Relaxed structures: P42/mnm GeO2(100) on Fm-3m CrN(100)

4 cells of GeO2(100) on 3 of CrN(100), with [001] along [01-1]; the film is strained by +1.8% and +0.3% in the plane and −1.1% along its normal. The learned potential PET-MAD placed the film on the substrate, for up to three pairs of terminations. DFT then relaxed up to 6 Å on each side of the interface, with the rest of the substrate held and the rest of the film rigid, and the same atoms of each slab alone.

The interface (66 Cr, 32 Ge, 66 N and 64 O atoms), relaxed in r2SCAN+rVV10:
228
Lattice="0 5.7655 0 -8.9559 0 0 0 0 53.76" pbc="T T F"
N -7.463 0.397 7.03
N -4.478 0.397 7.03
N -1.493 0.397 7.03
Cr -5.971 1.839 7.03
Cr -2.985 1.839 7.03
Cr 0 1.839 7.03
N -7.463 3.28 7.03
N -4.478 3.28 7.03
N -1.493 3.28 7.03
Cr -5.971 4.721 7.03
Cr -2.985 4.721 7.03
Cr 0 4.721 7.03
Cr -7.463 0.502 9.102
Cr -4.478 0.502 9.102
Cr -1.493 0.502 9.102
N -5.971 1.943 9.102
N -2.985 1.943 9.102
N 0 1.943 9.102
Cr -7.463 3.385 9.102
Cr -4.478 3.385 9.102
Cr -1.493 3.385 9.102
N -5.971 4.826 9.102
N -2.985 4.826 9.102
N 0 4.826 9.102
N -7.463 0.606 11.174
N -4.478 0.606 11.174
N -1.493 0.606 11.174
Cr -5.971 2.048 11.174
Cr -2.985 2.048 11.174
Cr 0 2.048 11.174
N -7.463 3.489 11.174
N -4.478 3.489 11.174
N -1.493 3.489 11.174
Cr -5.971 4.93 11.174
Cr -2.985 4.93 11.174
Cr 0 4.93 11.174
Cr -7.463 0.711 13.247
Cr -4.478 0.711 13.247
Cr -1.493 0.711 13.247
N -5.971 2.152 13.247
N -2.985 2.152 13.247
N 0 2.152 13.247
Cr -7.463 3.593 13.247
Cr -4.478 3.593 13.247
Cr -1.493 3.593 13.247
N -5.971 5.035 13.247
N -2.985 5.035 13.247
N 0 5.035 13.247
N -7.463 0.815 15.319
N -4.478 0.815 15.319
N -1.493 0.815 15.319
Cr -5.971 2.256 15.319
Cr -2.985 2.256 15.319
Cr 0 2.256 15.319
N -7.463 3.698 15.319
N -4.478 3.698 15.319
N -1.493 3.698 15.319
Cr -5.971 5.139 15.319
Cr -2.985 5.139 15.319
Cr 0 5.139 15.319
Cr -7.463 0.919 17.391
Cr -4.478 0.919 17.391
Cr -1.493 0.919 17.391
N -5.971 2.361 17.391
N -2.985 2.361 17.391
N 0 2.361 17.391
Cr -7.463 3.802 17.391
Cr -4.478 3.802 17.391
Cr -1.493 3.802 17.391
N -5.971 5.244 17.391
N -2.985 5.244 17.391
N 0 5.244 17.391
N -7.463 1.024 19.464
N -4.478 1.024 19.464
N -1.493 1.024 19.464
Cr -5.971 2.465 19.464
Cr -2.985 2.465 19.464
Cr 0 2.465 19.464
N -7.463 3.906 19.464
N -4.478 3.906 19.464
N -1.493 3.906 19.464
Cr -5.971 5.348 19.464
Cr -2.985 5.348 19.464
Cr 0 5.348 19.464
Cr -7.463 1.128 21.536
Cr -4.478 1.128 21.536
Cr -1.493 1.128 21.536
N -5.971 2.57 21.536
N -2.985 2.57 21.536
N 0 2.57 21.536
Cr -7.463 4.011 21.536
Cr -4.478 4.011 21.536
Cr -1.493 4.011 21.536
N -5.971 5.452 21.536
N -2.985 5.452 21.536
N 0 5.452 21.536
N -7.457 1.232 23.578
N -4.481 1.228 23.649
N -1.504 1.232 23.556
Cr -8.951 2.67 23.598
Cr -5.979 2.672 23.619
Cr -2.988 2.68 23.59
N -7.457 4.115 23.578
N -4.481 4.111 23.649
N -1.504 4.114 23.556
Cr -8.951 5.553 23.598
Cr -5.979 5.555 23.619
Cr -2.988 5.563 23.59
Cr -1.499 1.357 25.621
N -8.953 2.78 25.625
Cr -1.499 4.24 25.621
N -8.953 5.663 25.625
Cr -7.457 1.336 25.696
Cr -4.49 1.364 25.671
N -5.955 2.78 25.716
N -3.021 2.775 25.713
Cr -7.457 4.219 25.696
Cr -4.49 4.247 25.671
N -5.955 5.663 25.715
N -3.021 5.658 25.713
Cr -0.047 0.029 27.647
N -1.512 1.451 27.574
Cr -0.047 2.912 27.647
N -1.512 4.334 27.574
Cr -2.945 0.015 27.697
N -7.483 1.455 27.7
Cr -2.945 2.898 27.697
N -7.483 4.338 27.7
Cr -6.014 0.024 27.804
Cr -6.013 2.907 27.805
N -4.396 1.442 28.123
N -4.396 4.325 28.123
O -0.497 0.013 29.575
O -0.497 2.895 29.575
O -5.905 0.005 29.746
O -5.904 2.887 29.748
Ge -4.807 1.446 30.208
Ge -4.808 4.33 30.208
Ge -0.026 1.454 30.616
Ge -0.027 4.337 30.616
O -3.659 0.009 30.931
O -3.661 2.893 30.928
O -8.094 0.011 31.438
O -8.094 2.895 31.438
O -1.502 1.456 31.677
O -1.503 4.339 31.677
O -5.856 1.456 31.863
O -5.858 4.335 31.862
Ge -2.423 0.015 32.494
Ge -2.424 2.896 32.492
Ge -6.72 0.013 32.685
Ge -6.722 2.896 32.687
O -3.254 1.457 33.35
O -3.254 4.337 33.348
O -7.605 1.454 33.547
O -7.608 4.34 33.543
O -0.972 0.01 33.877
O -0.974 2.893 33.876
O -5.387 0.009 33.967
O -5.386 2.892 33.966
Ge -4.569 1.451 34.78
Ge -0.091 1.451 34.78
Ge -4.569 4.333 34.78
Ge -0.091 4.333 34.78
O -8.209 0.013 35.655
O -3.731 0.013 35.655
O -8.209 2.896 35.655
O -3.731 2.896 35.655
O -5.97 1.455 36.083
O -1.492 1.455 36.083
O -5.97 4.338 36.083
O -1.492 4.338 36.083
Ge -6.808 0.009 36.957
Ge -2.33 0.009 36.957
Ge -6.808 2.892 36.957
Ge -2.33 2.892 36.957
O -7.647 1.447 37.832
O -3.169 1.447 37.832
O -7.647 4.33 37.832
O -3.169 4.33 37.832
O -5.408 0.007 38.26
O -0.93 0.007 38.26
O -5.408 2.889 38.26
O -0.93 2.889 38.26
Ge -4.569 1.451 39.133
Ge -0.091 1.451 39.133
Ge -4.569 4.333 39.133
Ge -0.091 4.333 39.133
O -8.209 0.013 40.008
O -3.731 0.013 40.008
O -8.209 2.896 40.008
O -3.731 2.896 40.008
O -5.97 1.455 40.436
O -1.492 1.455 40.436
O -5.97 4.338 40.436
O -1.492 4.338 40.436
Ge -6.808 0.009 41.31
Ge -2.33 0.009 41.31
Ge -6.808 2.892 41.31
Ge -2.33 2.892 41.31
O -7.649 1.451 42.179
O -3.171 1.451 42.179
O -7.649 4.334 42.179
O -3.171 4.334 42.179
O -5.411 0.011 42.623
O -0.933 0.011 42.623
O -5.411 2.893 42.623
O -0.933 2.893 42.623
Ge -4.571 1.451 43.487
Ge -0.093 1.451 43.487
Ge -4.571 4.334 43.487
Ge -0.093 4.334 43.487
O -8.144 0.01 44.321
O -3.666 0.01 44.321
O -8.144 2.893 44.321
O -3.666 2.893 44.321
O -5.817 1.452 44.873
O -1.339 1.452 44.873
O -5.817 4.335 44.873
O -1.339 4.335 44.873
Ge -6.89 0.008 45.661
Ge -2.412 0.008 45.661
Ge -6.89 2.891 45.661
Ge -2.412 2.891 45.661
O -7.394 1.449 46.639
O -2.916 1.449 46.639
O -7.394 4.332 46.639
O -2.916 4.332 46.639

The strained slab of P42/mnm GeO2(100) alone (32 Ge and 64 O atoms), relaxed in r2SCAN+rVV10:
96
Lattice="0 5.7655 0 -8.9559 0 0 0 0 30.24" pbc="T T F"
O -5.048 2.869 6.527
O -0.57 2.868 6.526
O -5.049 5.751 6.527
O -0.57 5.752 6.526
Ge -4.545 1.427 7.504
Ge -0.066 1.427 7.504
Ge -4.545 4.31 7.504
Ge -0.067 4.31 7.503
O -7.95 2.872 8.292
O -3.471 2.872 8.292
O -7.95 5.753 8.293
O -3.472 5.753 8.293
O -5.799 1.429 8.845
O -1.32 1.429 8.845
O -5.799 4.313 8.844
O -1.321 4.312 8.844
Ge -6.704 2.87 9.679
Ge -2.226 2.87 9.679
Ge -6.704 5.753 9.679
Ge -2.226 5.753 9.679
O -7.546 1.43 10.542
O -3.067 1.43 10.542
O -7.545 4.313 10.543
O -3.067 4.312 10.543
O -5.306 2.871 10.987
O -0.828 2.871 10.988
O -5.305 5.753 10.987
O -0.828 5.753 10.986
Ge -8.943 1.429 11.856
Ge -4.465 1.429 11.856
Ge -8.943 4.311 11.856
Ge -4.465 4.311 11.856
O -8.105 2.874 12.731
O -3.627 2.874 12.731
O -8.105 5.756 12.731
O -3.627 5.756 12.731
O -5.866 1.433 13.158
O -1.388 1.433 13.158
O -5.866 4.316 13.158
O -1.388 4.316 13.158
Ge -6.704 2.869 14.032
Ge -2.226 2.869 14.032
Ge -6.704 5.752 14.032
Ge -2.226 5.752 14.032
O -7.543 1.425 14.907
O -3.065 1.425 14.907
O -7.543 4.308 14.907
O -3.065 4.308 14.907
O -5.304 2.867 15.335
O -0.826 2.867 15.335
O -5.304 5.75 15.335
O -0.826 5.75 15.335
Ge -8.943 1.429 16.209
Ge -4.465 1.429 16.209
Ge -8.943 4.311 16.209
Ge -4.465 4.311 16.209
O -8.105 2.874 17.084
O -3.627 2.874 17.084
O -8.105 5.756 17.084
O -3.627 5.756 17.084
O -5.866 1.433 17.511
O -1.388 1.433 17.511
O -5.866 4.316 17.511
O -1.388 4.316 17.511
Ge -6.704 2.869 18.386
Ge -2.226 2.869 18.386
Ge -6.704 5.752 18.386
Ge -2.226 5.752 18.386
O -7.545 1.429 19.255
O -3.067 1.429 19.255
O -7.545 4.312 19.255
O -3.067 4.312 19.255
O -5.307 2.871 19.699
O -0.829 2.871 19.699
O -5.307 5.754 19.699
O -0.829 5.754 19.699
Ge -8.945 1.429 20.562
Ge -4.467 1.429 20.562
Ge -8.945 4.311 20.562
Ge -4.467 4.311 20.562
O -8.04 2.871 21.397
O -3.562 2.871 21.397
O -8.04 5.753 21.397
O -3.562 5.753 21.397
O -5.713 1.43 21.949
O -1.235 1.43 21.949
O -5.713 4.312 21.949
O -1.235 4.312 21.949
Ge -6.786 2.868 22.737
Ge -2.308 2.868 22.737
Ge -6.786 5.751 22.737
Ge -2.308 5.751 22.737
O -7.29 1.427 23.714
O -2.812 1.427 23.714
O -7.29 4.31 23.714
O -2.812 4.31 23.714
